Relaxed structures: I-42d CuAlSe2(110) on R-3m RbLaS2(10-11)

3 cells of CuAlSe2(110) on 4 of RbLaS2(10-11), with [1-10] along [01-1-1]; the film is strained by +2.8% and −1.1% in the plane and −0.4% along its normal. The learned potential PET-MAD placed the film on the substrate, for up to three pairs of terminations. DFT then relaxed up to 6 Å on each side of the interface, with the rest of the substrate held and the rest of the film rigid, and the same atoms of each slab alone.

The interface (36 Al, 36 Cu, 20 La, 20 Rb, 40 S and 72 Se atoms), relaxed in r2SCAN+rVV10:
224
Lattice="-2.1476 7.7069 0 -15.0335 -7.7069 0 0 0 56" pbc="T T F"
Rb -10.776 -2.744 6.908
Rb -4.333 4.963 6.908
S -8.649 -0.517 7.824
S -12.834 -0.449 7.784
S -4.244 -0.449 7.784
S -2.206 7.19 7.824
La -15.051 0.896 8.804
La -6.46 0.896 8.804
La -10.727 1.006 8.861
La -2.136 1.006 8.861
S -10.768 -4.888 9.634
S -4.325 2.819 9.634
S -15.005 -4.95 9.686
S -8.562 2.756 9.686
Rb -12.928 -2.474 10.461
Rb -8.548 -2.484 10.481
Rb -6.485 5.233 10.461
Rb -2.105 5.223 10.481
S -15.024 -0.014 11.445
S -6.433 -0.014 11.445
S -10.749 -0.015 11.456
S -2.158 -0.015 11.456
La -15.034 -5.948 12.371
La -12.886 1.759 12.371
La -8.591 1.759 12.371
La -4.295 1.759 12.371
S -12.886 -4.242 13.349
S -8.591 -4.242 13.349
S -6.443 3.465 13.349
S -2.148 3.465 13.349
Rb -15.034 -1.795 14.207
Rb -10.738 -1.795 14.207
Rb -6.443 -1.795 14.207
Rb -4.295 5.912 14.207
S -15.034 -7.056 15.064
S -12.886 0.651 15.064
S -8.591 0.651 15.064
S -4.295 0.651 15.064
La -12.886 -5.35 16.042
La -10.738 2.357 16.042
La -6.443 2.357 16.042
La -2.148 2.357 16.042
S -15.034 -3.643 17.021
S -10.738 -3.643 17.021
S -8.591 4.064 17.021
S -4.295 4.064 17.021
Rb -12.886 -1.197 17.878
Rb -8.591 -1.197 17.878
Rb -4.295 -1.197 17.878
Rb -2.148 6.51 17.878
S -12.886 -6.458 18.736
S -10.738 1.249 18.736
S -6.443 1.249 18.736
S -2.148 1.249 18.736
La -15.028 -4.769 19.692
La -10.723 -4.762 19.719
La -4.309 2.937 19.726
La -8.593 2.965 19.747
S -12.895 -3.036 20.582
S -8.595 -3.019 20.648
S -2.16 4.667 20.708
S -6.402 4.641 20.817
Rb -2.066 -0.588 21.548
Rb -10.72 -0.491 21.515
Rb -15.025 -0.555 21.559
Rb -6.526 -0.569 21.592
S -15.039 -5.878 22.375
S -4.253 1.844 22.375
S -8.663 1.905 22.416
S -12.859 1.892 22.456
La -12.873 -4.021 23.219
La -2.022 3.572 23.299
La -8.639 -3.881 23.368
La -6.548 3.428 23.425
S -10.877 -2.343 24.009
S -15.022 -2.531 24.114
S -6.354 -2.521 24.159
Rb -3.996 -0.307 24.731
S -4.169 4.712 24.931
Rb -13.131 -0.171 25.127
Se -5.587 1.856 26.826
Se -9.629 -3.74 26.909
Se -16.197 -0.909 26.865
Al -4.747 4.081 26.999
Se -15.088 -4.867 27.175
Se -10.622 0.202 27.274
Se -4.43 -2.083 27.36
Cu -14.726 -2.537 27.663
Cu -10.243 2.522 27.838
Al -9.259 -1.675 27.877
Cu -4.227 0.296 27.946
Al -13.79 -6.678 28.098
Cu -10.816 -3.661 28.984
Cu -6.442 1.349 28.986
Se -3.283 4.366 28.991
Cu -2.295 6.676 28.967
Se -11.722 -6.004 29.101
Se -12.863 -2.236 29.134
Al -1.495 2.768 29.084
Se -7.449 -0.925 29.188
Al -12.091 0.046 29.159
Se -2.184 0.452 29.163
Al -5.657 -2.554 29.265
Se -8.444 2.842 29.277
Cu -13.226 -6.322 30.981
Cu -4.547 3.947 31.013
Se -15.11 -4.761 31.073
Se -9.64 -3.532 31.121
Al -14.238 -2.53 31.106
Cu -8.911 -1.211 31.077
Se -16.095 -0.947 31.105
Al -3.514 0.054 31.122
Se -10.77 0.339 31.143
Se -5.336 1.641 31.116
Al -9.936 2.588 31.125
Se -6.423 5.493 31.19
Se -11.846 -6.058 33.081
Al -11.045 -3.799 33.063
Cu -5.694 -2.492 33.081
Se -12.892 -2.226 33.068
Se -7.551 -0.92 33.081
Cu -12.136 0.077 33.081
Se -2.154 0.343 33.068
Al -6.75 1.339 33.063
Cu -1.398 2.646 33.081
Se -8.597 2.912 33.068
Se -3.255 4.218 33.081
Al -2.454 6.477 33.063
Al -13.192 -6.368 35.047
Se -15.039 -4.795 35.043
Se -9.699 -3.49 35.03
Cu -14.284 -2.494 35.029
Al -8.897 -1.23 35.047
Se -16.142 -0.921 35.03
Cu -3.545 0.075 35.029
Se -10.744 0.343 35.043
Se -5.403 1.648 35.03
Cu -9.988 2.644 35.029
Al -4.602 3.908 35.047
Se -6.449 5.481 35.043
Cu -11.063 -3.777 37.006
Al -5.676 -2.514 36.988
Se -12.92 -2.205 37.006
Se -7.523 -0.941 36.993
Al -12.119 0.055 36.988
Se -2.182 0.364 37.006
Cu -6.767 1.361 37.006
Se -13.966 1.628 36.993
Al -1.38 2.624 36.988
Se -8.624 2.933 37.006
Se -3.228 4.197 36.993
Cu -2.472 6.499 37.006
Cu -13.21 -6.348 38.954
Se -15.068 -4.774 38.956
Se -9.67 -3.511 38.968
Al -14.266 -2.514 38.972
Se -4.33 -2.205 38.956
Cu -8.914 -1.21 38.954
Se -16.113 -0.942 38.968
Al -3.528 0.054 38.972
Se -10.772 0.364 38.956
Se -5.375 1.627 38.968
Al -9.971 2.623 38.972
Cu -4.619 3.928 38.954
Se -11.846 -6.058 40.932
Al -11.045 -3.799 40.913
Cu -5.694 -2.492 40.931
Se -12.892 -2.226 40.919
Se -7.551 -0.92 40.932
Cu -12.136 0.077 40.931
Se -2.154 0.343 40.919
Al -6.75 1.339 40.913
Cu -1.398 2.646 40.931
Se -8.597 2.912 40.919
Se -3.255 4.218 40.932
Al -2.454 6.477 40.913
Al -13.192 -6.368 42.897
Se -15.039 -4.795 42.893
Se -9.699 -3.49 42.881
Cu -14.284 -2.494 42.88
Al -8.897 -1.23 42.897
Se -16.142 -0.921 42.881
Cu -3.545 0.075 42.88
Se -10.744 0.343 42.893
Se -5.403 1.648 42.881
Cu -9.988 2.644 42.88
Al -4.602 3.908 42.897
Se -6.449 5.481 42.893
Se -12.925 -2.205 44.838
Se -7.481 -0.938 44.827
Se -2.187 0.364 44.838
Se -13.924 1.631 44.827
Se -8.63 2.933 44.838
Se -3.186 4.2 44.827
Cu -11.05 -3.751 44.935
Al -5.646 -2.534 44.85
Al -12.088 0.035 44.85
Cu -6.755 1.387 44.935
Al -1.35 2.604 44.85
Cu -2.459 6.525 44.935
Se -14.985 -4.784 46.764
Se -9.6 -3.381 46.828
Al -14.298 -2.478 46.823
Se -16.043 -0.812 46.828
Al -3.559 0.091 46.823
Se -10.69 0.354 46.764
Se -5.305 1.757 46.828
Al -10.002 2.66 46.823
Se -6.395 5.492 46.764
Cu -12.879 -6.166 46.995
Cu -8.583 -1.028 46.995
Cu -4.288 4.11 46.995
Al -11.502 -4.069 48.074
Al -7.206 1.068 48.074
Al -2.911 6.207 48.074
Cu -6.116 -2.519 48.171
Cu -12.559 0.05 48.171
Cu -1.821 2.619 48.171
Se -12.934 -2.28 48.747
Se -2.196 0.289 48.747
Se -8.639 2.858 48.747
Se -7.54 -0.944 49.123
Se -13.983 1.625 49.123
Se -3.245 4.194 49.123

The strained slab of I-42d CuAlSe2(110) alone (36 Al, 36 Cu and 72 Se atoms), relaxed in r2SCAN+rVV10:
144
Lattice="-2.1476 7.7069 0 -15.0335 -7.7069 0 0 0 35.84" pbc="T T F"
Se -9.705 -3.532 6.775
Se -16.148 -0.963 6.775
Se -5.409 1.606 6.775
Se -15.082 -4.86 7.131
Se -10.786 0.277 7.132
Se -6.491 5.415 7.131
Cu -14.71 -2.54 7.703
Cu -3.972 0.029 7.703
Cu -10.415 2.598 7.704
Al -13.66 -6.654 7.833
Al -9.365 -1.517 7.833
Al -5.07 3.621 7.833
Cu -10.764 -3.607 8.895
Cu -6.469 1.531 8.895
Cu -2.174 6.67 8.894
Se -11.754 -5.957 9.07
Al -5.706 -2.485 9.064
Se -12.853 -2.22 9.13
Se -7.458 -0.819 9.07
Al -12.149 0.084 9.064
Se -2.115 0.349 9.13
Al -1.41 2.653 9.064
Se -8.557 2.918 9.13
Se -3.163 4.319 9.07
Cu -13.203 -6.328 10.968
Cu -8.908 -1.19 10.968
Cu -4.612 3.948 10.968
Se -15.083 -4.784 11.054
Se -9.642 -3.514 11.061
Al -14.246 -2.539 11.054
Se -4.344 -2.215 11.054
Se -16.085 -0.945 11.061
Al -3.508 0.03 11.054
Se -10.787 0.354 11.054
Se -5.346 1.624 11.061
Al -9.951 2.599 11.054
Se -11.853 -6.063 13.019
Al -11.051 -3.803 13
Cu -5.7 -2.497 13.018
Se -12.899 -2.23 13.006
Se -7.557 -0.925 13.019
Cu -12.143 0.072 13.018
Se -2.16 0.339 13.006
Al -6.756 1.334 13
Cu -1.405 2.641 13.018
Se -8.603 2.908 13.006
Se -3.262 4.213 13.019
Al -2.461 6.473 13
Al -13.199 -6.373 14.984
Se -15.046 -4.8 14.98
Se -9.706 -3.494 14.968
Cu -14.29 -2.499 14.967
Al -8.904 -1.235 14.984
Se -16.148 -0.925 14.968
Cu -3.552 0.07 14.967
Se -10.751 0.338 14.98
Se -5.41 1.643 14.968
Cu -9.995 2.639 14.967
Al -4.609 3.903 14.984
Se -6.455 5.476 14.98
Cu -11.069 -3.782 16.944
Al -5.682 -2.519 16.925
Se -12.927 -2.21 16.944
Se -7.53 -0.946 16.931
Al -12.125 0.05 16.925
Se -2.188 0.359 16.944
Cu -6.774 1.356 16.944
Se -13.973 1.623 16.931
Al -1.387 2.619 16.925
Se -8.631 2.928 16.944
Se -3.234 4.192 16.931
Cu -2.479 6.494 16.944
Cu -13.216 -6.353 18.892
Se -15.075 -4.779 18.893
Se -9.677 -3.516 18.906
Al -14.273 -2.519 18.91
Se -4.336 -2.21 18.893
Cu -8.921 -1.215 18.892
Se -16.12 -0.947 18.906
Al -3.535 0.05 18.91
Se -10.779 0.359 18.893
Se -5.382 1.622 18.906
Al -9.978 2.619 18.91
Cu -4.626 3.924 18.892
Se -11.853 -6.063 20.869
Al -11.051 -3.803 20.851
Cu -5.7 -2.497 20.869
Se -12.899 -2.23 20.856
Se -7.557 -0.925 20.869
Cu -12.143 0.072 20.869
Se -2.16 0.339 20.856
Al -6.756 1.334 20.851
Cu -1.405 2.641 20.869
Se -8.603 2.908 20.856
Se -3.262 4.213 20.869
Al -2.461 6.473 20.851
Al -13.199 -6.373 22.835
Se -15.046 -4.8 22.831
Se -9.706 -3.494 22.818
Cu -14.29 -2.499 22.817
Al -8.904 -1.235 22.835
Se -16.148 -0.925 22.818
Cu -3.552 0.07 22.817
Se -10.751 0.338 22.831
Se -5.41 1.643 22.818
Cu -9.995 2.639 22.817
Al -4.609 3.903 22.835
Se -6.455 5.476 22.831
Al -5.652 -2.539 24.788
Se -12.932 -2.21 24.776
Se -7.488 -0.943 24.765
Al -12.095 0.03 24.788
Se -2.194 0.359 24.776
Se -13.931 1.626 24.765
Al -1.357 2.599 24.788
Se -8.637 2.928 24.776
Se -3.193 4.195 24.765
Cu -11.057 -3.756 24.872
Cu -6.761 1.382 24.872
Cu -2.466 6.52 24.872
Se -14.992 -4.789 26.701
Se -10.697 0.349 26.701
Se -6.401 5.487 26.701
Se -9.607 -3.386 26.766
Al -14.305 -2.483 26.76
Se -16.05 -0.817 26.766
Al -3.566 0.086 26.76
Se -5.312 1.752 26.766
Al -10.009 2.655 26.76
Cu -12.886 -6.171 26.932
Cu -8.59 -1.033 26.932
Cu -4.295 4.105 26.932
Al -11.508 -4.074 28.012
Al -7.213 1.064 28.012
Al -2.918 6.202 28.012
Cu -6.123 -2.524 28.109
Cu -12.566 0.045 28.109
Cu -1.827 2.614 28.109
Se -12.941 -2.285 28.684
Se -2.203 0.284 28.684
Se -8.646 2.853 28.684
Se -7.547 -0.949 29.061
Se -13.99 1.62 29.061
Se -3.251 4.189 29.061
